Relaxed structures from a DFT study of these cases:
- the reaction Zr* + iPrOH(g) → Zr(OiPr)* + H* (on O) at a top Zr atom (originally bonded to 6 O) on bare monoclinic ZrO2(-111)
- a top Zr atom (originally bonded to 6 O) carrying 1 OiPr (the surface has 1 H on its O atoms) on bare monoclinic ZrO2(-111)

They can include metastable forms and reference structures, such as a clean host or a free molecule. Learned potentials proposed many of the starting structures, and made any amorphous part.

A slab (C3H8O73Zr36), relaxed in r2SCAN+rVV10 with the first 36 atoms held:
120
Lattice="11.9703 0 0 -4.9808 11.1149 0 0 0 27.5" pbc="T T F"
O 8.003 3.232 6
O 2.352 6.937 6
O -3.298 10.642 6
O 10.682 0.442 6.446
O 5.031 4.147 6.446
O -0.619 7.852 6.446
O 4.436 0.532 6.537
O -1.214 4.237 6.537
O 5.106 7.942 6.537
O 8.232 0.659 6.926
Zr 9.528 2.347 6.899
O 2.582 4.364 6.926
Zr 3.877 6.052 6.899
O -3.069 8.069 6.926
Zr -1.773 9.757 6.899
O 1.8 2.027 7.142
O 8.12 5.732 7.142
O 2.47 9.437 7.142
Zr 3.832 2.599 7.155
Zr -1.819 6.304 7.155
Zr 4.501 10.009 7.155
Zr 6.307 0.128 7.431
Zr 0.589 0.353 7.428
Zr 0.657 3.833 7.431
Zr 6.909 4.058 7.428
Zr 6.976 7.538 7.431
Zr 1.258 7.763 7.428
O 5.876 2.143 7.948
O 0.226 5.848 7.948
O 6.546 9.553 7.948
O -0.562 2.257 8.149
O 5.758 5.962 8.149
O 0.108 9.667 8.149
O 8.593 3.098 8.498
O 2.943 6.803 8.498
O -2.708 10.508 8.498
O 3.777 2.976 9.126
O -1.872 6.669 9.139
O 4.442 10.372 9.144
O 6.7 0.21 9.513
O 1.044 3.92 9.512
O 7.366 7.633 9.512
O 0.247 0.312 9.736
O 6.551 4.011 9.736
O 0.923 7.727 9.735
Zr -0.108 5.777 10.042
Zr 6.207 9.487 10.044
Zr 5.555 2.065 10.055
O 4.248 0.464 10.154
O -1.393 4.182 10.208
O 4.92 7.884 10.185
Zr -0.296 2.309 10.311
Zr 6.059 6 10.313
Zr 0.392 9.708 10.286
Zr 8.595 3.611 10.509
Zr 2.976 7.328 10.52
Zr -2.675 11.009 10.487
O 9.744 1.726 10.589
O -1.559 9.139 10.621
Zr 2.806 3.844 10.73
O 4.111 5.425 10.656
Zr 8.444 0.153 10.782
Zr -2.864 7.53 10.767
O 1.765 1.891 11.08
O 8.115 5.602 11.063
O 2.454 9.313 11.096
O 7.307 1.984 11.289
O 1.654 5.699 11.288
O -4 9.402 11.301
O 4.462 2.83 11.635
O -1.064 6.671 11.654
O 5.253 10.368 11.672
O 6.133 6.637 12.3
O 0.438 10.275 12.305
O -0.24 2.791 12.372
O 8.999 3.635 12.6
O -2.39 11.091 12.629
O 3.275 7.362 12.657
O 8.127 0.098 12.894
O 2.459 3.76 12.851
O -3.174 7.474 12.869
O 6.427 3.958 13.122
Zr 1.523 1.798 13.254
Zr 7.755 5.503 13.443
Zr 2.037 5.772 13.367
Zr 2.138 9.281 13.373
Zr -3.589 9.481 13.373
Zr 7.715 2.138 13.462
Zr 4.528 3.356 13.588
Zr -1.098 7.05 13.617
Zr 5.221 10.723 13.647
O 0.927 7.592 13.672
O 0.301 0.199 13.764
Zr -1.327 3.598 13.905
O 0.141 5.198 13.89
Zr 5.151 7.285 13.881
O 6.482 8.958 13.943
Zr -0.48 11.005 13.909
O 5.799 1.638 13.972
O 9.764 1.579 14.203
O 3.92 5.37 14.244
O -1.708 9.125 14.249
O 3.309 1.752 14.332
O -2.26 5.542 14.296
O 4.003 9.172 14.353
O 6.621 6.31 14.83
O 1.033 10.117 14.804
O 0.361 2.677 14.953
O 8.225 3.553 14.994
H 0.106 1.919 15.49
H 5.938 2.765 16.241
C 8.002 3.399 16.395
H 6.176 4.536 16.383
H 8.326 2.383 16.674
C 6.522 3.556 16.721
H 9.912 4.28 16.928
H 8.558 5.42 16.881
C 8.849 4.405 17.156
H 6.354 3.475 17.797
H 8.721 4.276 18.232

A slab (C3H8O73Zr36), relaxed in r2SCAN+rVV10 with the first 36 atoms held:
120
Lattice="11.9703 0 0 -4.9808 11.1149 0 0 0 27.5" pbc="T T F"
O 8.003 3.232 6
O 2.352 6.937 6
O -3.298 10.642 6
O 10.682 0.442 6.446
O 5.031 4.147 6.446
O -0.619 7.852 6.446
O 4.436 0.532 6.537
O -1.214 4.237 6.537
O 5.106 7.942 6.537
O 8.232 0.659 6.926
Zr 9.528 2.347 6.899
O 2.582 4.364 6.926
Zr 3.877 6.052 6.899
O -3.069 8.069 6.926
Zr -1.773 9.757 6.899
O 1.8 2.027 7.142
O 8.12 5.732 7.142
O 2.47 9.437 7.142
Zr 3.832 2.599 7.155
Zr -1.819 6.304 7.155
Zr 4.501 10.009 7.155
Zr 6.307 0.128 7.431
Zr 0.589 0.353 7.428
Zr 0.657 3.833 7.431
Zr 6.909 4.058 7.428
Zr 6.976 7.538 7.431
Zr 1.258 7.763 7.428
O 5.876 2.143 7.948
O 0.226 5.848 7.948
O 6.546 9.553 7.948
O -0.562 2.257 8.149
O 5.758 5.962 8.149
O 0.108 9.667 8.149
O 8.593 3.098 8.498
O 2.943 6.803 8.498
O -2.708 10.508 8.498
O 3.778 2.979 9.125
O -1.87 6.672 9.14
O 4.444 10.376 9.142
O 6.7 0.212 9.512
O 1.044 3.92 9.512
O 7.368 7.634 9.512
O 0.247 0.312 9.737
O 6.55 4.013 9.735
O 0.923 7.728 9.734
Zr -0.108 5.779 10.042
Zr 6.207 9.487 10.045
O 4.247 0.465 10.145
Zr 5.555 2.066 10.054
O -1.393 4.181 10.202
O 4.919 7.883 10.173
Zr -0.296 2.31 10.312
Zr 6.058 6.002 10.313
Zr 0.393 9.709 10.286
Zr 8.596 3.614 10.508
Zr 2.978 7.333 10.518
Zr -2.673 11.009 10.488
O 9.747 1.726 10.596
O -1.555 9.137 10.627
Zr 2.806 3.846 10.728
O 4.111 5.427 10.662
Zr 8.445 0.154 10.779
Zr -2.863 7.528 10.768
O 1.763 1.891 11.08
O 8.114 5.604 11.061
O 2.455 9.316 11.092
O 7.308 1.987 11.284
O 1.653 5.703 11.286
O -3.996 9.401 11.299
O 4.456 2.825 11.633
O -1.064 6.658 11.662
O 5.24 10.353 11.671
O 6.138 6.657 12.296
O 0.447 10.298 12.299
O -0.239 2.813 12.378
O 8.998 3.643 12.596
O -2.366 11.09 12.632
O 3.287 7.371 12.654
O 2.46 3.771 12.848
O 8.127 0.106 12.892
O -3.173 7.476 12.87
O 6.421 3.969 13.101
Zr 1.526 1.793 13.251
Zr 7.758 5.505 13.436
Zr 2.042 5.785 13.358
Zr 2.146 9.292 13.367
Zr -3.588 9.482 13.369
Zr 7.714 2.147 13.453
Zr 4.528 3.366 13.581
Zr -1.094 7.06 13.624
O 0.925 7.61 13.625
Zr 5.224 10.738 13.644
O 0.284 0.207 13.654
Zr -1.324 3.588 13.913
Zr 5.16 7.3 13.881
Zr -0.474 11.015 13.905
O 5.795 1.649 13.967
O 0.171 5.225 13.987
O 6.492 8.973 13.969
O 9.759 1.601 14.179
O -1.704 9.121 14.248
O 3.302 1.772 14.342
O 3.912 5.379 14.251
O -2.251 5.529 14.278
O 4.008 9.18 14.35
O 6.622 6.31 14.825
O 1.034 10.118 14.8
O 0.391 2.658 14.945
O 8.2 3.563 14.989
H 0.907 3.263 15.486
H 5.908 2.763 16.223
H 6.127 4.539 16.349
C 7.963 3.419 16.389
H 8.295 2.41 16.681
C 6.478 3.565 16.7
H 9.858 4.321 16.934
H 8.496 5.451 16.861
C 8.792 4.441 17.15
H 6.302 3.495 17.775
H 8.653 4.321 18.226

A slab (C3H8O73Zr36), relaxed in r2SCAN+rVV10 with the first 36 atoms held:
120
Lattice="11.9703 0 0 -4.9808 11.1149 0 0 0 27.5" pbc="T T F"
O 8.003 3.232 6
O 2.352 6.937 6
O -3.298 10.642 6
O 10.682 0.442 6.446
O 5.031 4.147 6.446
O -0.619 7.852 6.446
O 4.436 0.532 6.537
O -1.214 4.237 6.537
O 5.106 7.942 6.537
O 8.232 0.659 6.926
Zr 9.528 2.347 6.899
O 2.582 4.364 6.926
Zr 3.877 6.052 6.899
O -3.069 8.069 6.926
Zr -1.773 9.757 6.899
O 1.8 2.027 7.142
O 8.12 5.732 7.142
O 2.47 9.437 7.142
Zr 3.832 2.599 7.155
Zr -1.819 6.304 7.155
Zr 4.501 10.009 7.155
Zr 6.307 0.128 7.431
Zr 0.589 0.353 7.428
Zr 0.657 3.833 7.431
Zr 6.909 4.058 7.428
Zr 6.976 7.538 7.431
Zr 1.258 7.763 7.428
O 5.876 2.143 7.948
O 0.226 5.848 7.948
O 6.546 9.553 7.948
O -0.562 2.257 8.149
O 5.758 5.962 8.149
O 0.108 9.667 8.149
O 8.593 3.098 8.498
O 2.943 6.803 8.498
O -2.708 10.508 8.498
O 3.781 2.978 9.131
O -1.877 6.664 9.136
O 4.44 10.366 9.142
O 6.701 0.216 9.513
O 1.046 3.926 9.511
O 7.365 7.621 9.513
O 0.243 0.311 9.744
O 6.56 4.017 9.737
O 0.914 7.721 9.729
Zr -0.11 5.772 10.043
Zr 6.211 9.486 10.04
Zr 5.556 2.067 10.056
O 4.248 0.473 10.158
O -1.397 4.178 10.192
O 4.923 7.876 10.197
Zr -0.28 2.308 10.321
Zr 6.041 5.998 10.307
Zr 0.392 9.711 10.282
Zr 8.612 3.587 10.499
Zr 2.966 7.323 10.505
Zr -2.681 11.038 10.518
O 9.745 1.716 10.595
O 4.104 5.426 10.644
O -1.557 9.141 10.618
Zr 2.796 3.826 10.746
Zr -2.848 7.553 10.748
Zr 8.441 0.145 10.781
O 1.768 1.909 11.081
O 8.111 5.589 11.088
O 2.442 9.305 11.081
O 7.309 1.993 11.298
O 1.65 5.699 11.294
O -4.001 9.397 11.292
O 4.501 2.866 11.648
O -1.076 6.663 11.647
O 5.233 10.326 11.666
O 6.125 6.583 12.34
O 0.43 10.287 12.296
O -0.259 2.826 12.351
O 8.976 3.663 12.611
O 3.293 7.356 12.638
O -2.368 11.063 12.642
O -3.184 7.461 12.849
O 8.106 0.077 12.88
O 2.481 3.786 12.869
O 6.456 3.984 13.282
Zr 7.878 5.441 13.292
Zr 1.413 1.87 13.396
Zr 2.026 5.778 13.369
Zr 2.107 9.307 13.369
Zr -3.587 9.475 13.364
Zr 7.744 2.122 13.476
Zr 4.525 3.336 13.604
Zr -1.096 7.058 13.615
O 0.926 7.613 13.61
Zr 5.229 10.693 13.637
O 0.269 0.142 13.651
Zr 5.064 7.29 13.836
O 5.805 1.624 13.946
O 0.139 5.266 13.924
Zr -0.51 11.026 13.891
Zr -1.248 3.541 14.007
O 6.494 8.884 14.011
O 9.765 1.514 14.119
O 3.324 1.765 14.343
O 3.946 5.428 14.27
O -2.28 5.563 14.319
O -1.725 9.098 14.263
O 3.994 9.129 14.336
O 0.342 2.679 14.846
O 1.01 10.116 14.797
O 6.686 6.286 14.935
O 8.405 3.434 15.05
H 7.188 6.853 15.529
H 6.166 2.603 16.338
C 8.243 3.203 16.444
H 6.424 4.351 16.563
H 8.566 2.171 16.662
C 6.78 3.356 16.84
H -1.776 4.008 16.956
H 8.875 5.189 16.994
C 9.14 4.154 17.219
H 6.653 3.22 17.916
H 9.047 3.987 18.293

A slab (C3H8O73Zr36), relaxed in r2SCAN+rVV10 with the first 36 atoms held:
120
Lattice="11.9703 0 0 -4.9808 11.1149 0 0 0 27.5" pbc="T T F"
O 8.003 3.232 6
O 2.352 6.937 6
O -3.298 10.642 6
O 10.682 0.442 6.446
O 5.031 4.147 6.446
O -0.619 7.852 6.446
O 4.436 0.532 6.537
O -1.214 4.237 6.537
O 5.106 7.942 6.537
O 8.232 0.659 6.926
Zr 9.528 2.347 6.899
O 2.582 4.364 6.926
Zr 3.877 6.052 6.899
O -3.069 8.069 6.926
Zr -1.773 9.757 6.899
O 1.8 2.027 7.142
O 8.12 5.732 7.142
O 2.47 9.437 7.142
Zr 3.832 2.599 7.155
Zr -1.819 6.304 7.155
Zr 4.501 10.009 7.155
Zr 6.307 0.128 7.431
Zr 0.589 0.353 7.428
Zr 0.657 3.833 7.431
Zr 6.909 4.058 7.428
Zr 6.976 7.538 7.431
Zr 1.258 7.763 7.428
O 5.876 2.143 7.948
O 0.226 5.848 7.948
O 6.546 9.553 7.948
O -0.562 2.257 8.149
O 5.758 5.962 8.149
O 0.108 9.667 8.149
O 8.593 3.098 8.498
O 2.943 6.803 8.498
O -2.708 10.508 8.498
O 3.782 2.981 9.129
O -1.875 6.669 9.136
O 4.44 10.368 9.142
O 6.701 0.214 9.512
O 1.045 3.926 9.51
O 7.366 7.623 9.512
O 0.242 0.31 9.744
O 6.561 4.017 9.738
O 0.916 7.722 9.729
Zr -0.11 5.773 10.045
Zr 6.211 9.487 10.041
Zr 5.558 2.065 10.053
O 4.247 0.472 10.152
O -1.399 4.18 10.191
O 4.921 7.877 10.192
Zr -0.282 2.308 10.316
Zr 6.042 6 10.306
Zr 0.392 9.712 10.284
Zr 8.61 3.587 10.502
Zr 2.966 7.324 10.506
Zr -2.681 11.037 10.517
O 9.744 1.72 10.598
O 4.107 5.426 10.65
O -1.553 9.141 10.621
Zr 2.795 3.828 10.741
Zr -2.847 7.555 10.748
Zr 8.44 0.148 10.784
O 1.767 1.908 11.077
O 8.115 5.592 11.084
O 2.443 9.305 11.086
O 7.306 1.992 11.298
O 1.652 5.701 11.293
O -3.999 9.395 11.293
O 4.495 2.855 11.64
O -1.074 6.661 11.651
O 5.231 10.336 11.663
O -0.257 2.833 12.344
O 6.142 6.605 12.327
O 0.436 10.306 12.295
O 8.966 3.669 12.617
O 3.302 7.354 12.643
O -2.373 11.061 12.64
O 8.109 0.084 12.885
O 2.482 3.786 12.862
O -3.177 7.457 12.854
O 6.452 3.985 13.259
Zr 7.88 5.456 13.285
Zr 1.42 1.864 13.389
Zr 2.032 5.776 13.372
Zr 2.109 9.312 13.373
Zr -3.588 9.472 13.369
Zr 7.736 2.129 13.485
Zr 4.524 3.333 13.589
Zr -1.094 7.053 13.62
O 0.928 7.615 13.598
Zr 5.226 10.699 13.635
O 0.27 0.141 13.663
Zr 5.072 7.3 13.826
O 0.153 5.269 13.937
Zr -0.513 11.023 13.894
O 5.801 1.638 13.98
Zr -1.235 3.54 13.996
O 6.479 8.884 13.951
O 9.766 1.532 14.127
O 3.32 1.762 14.336
O 3.949 5.416 14.283
O -2.269 5.535 14.306
O -1.712 9.101 14.254
O 3.991 9.142 14.343
O 0.355 2.678 14.837
O 1.01 10.118 14.8
O 6.665 6.287 14.918
O 8.316 3.428 15.078
H 6.454 5.584 15.54
H 8.144 1.887 16.444
C 8.251 2.987 16.426
H 6.127 3.38 16.541
H 10.398 2.828 16.692
C 9.545 3.352 17.137
C 7.036 3.592 17.113
H 9.707 4.431 17.069
H 7.161 4.675 17.213
H 6.898 3.179 18.114
H 9.517 3.073 18.192
